Relaxed surfaces of CsLuO2 (P63/mmc)

Miller indices refer to the conventional cell with roughly a = 3.4 Å, c = 13.7 Å. A slab's termination, or an adsorbate's site, needn't be the most stable one. Unless it was free, the lattice is the bulk crystal's, which may come from another functional.

A (0001) slab (4 Cs, 4 Lu and 8 O atoms), relaxed in r2SCAN:
16
Lattice="3.4623 0 0 0 5.9968 0 0 0 29.9785" pbc="T T F"
Cs 1.731 0.85 8.491
O 0 1.943 10.441
O 1.731 5.078 10.549
Lu 1.731 3.042 11.514
Lu 0 0.005 11.656
O 1.731 1.058 12.72
O 0 3.977 12.655
Cs 0 2.036 14.926
Cs 1.731 5.034 15.052
O 1.731 0.979 17.323
O 0 4.056 17.259
Lu 1.731 3.004 18.322
Lu 0 0.044 18.464
O 0 2.08 19.429
O 1.731 4.941 19.538
Cs 0 3.848 21.488

A (0001) slab (2 Cs, 2 Lu and 4 O atoms), relaxed in r2SCAN with the first 3 atoms held:
8
Lattice="3.4623 0 0 -1.7311 2.9984 0 0 0 27.6821" pbc="T T F"
Lu 0 0 11.59
O 1.731 0.999 12.693
Cs 0 1.999 14.989
Cs 1.731 0.999 8.315
O 0 1.999 10.381
O 1.731 0.999 17.047
Lu 0 0 18.333
O 0 1.999 19.122
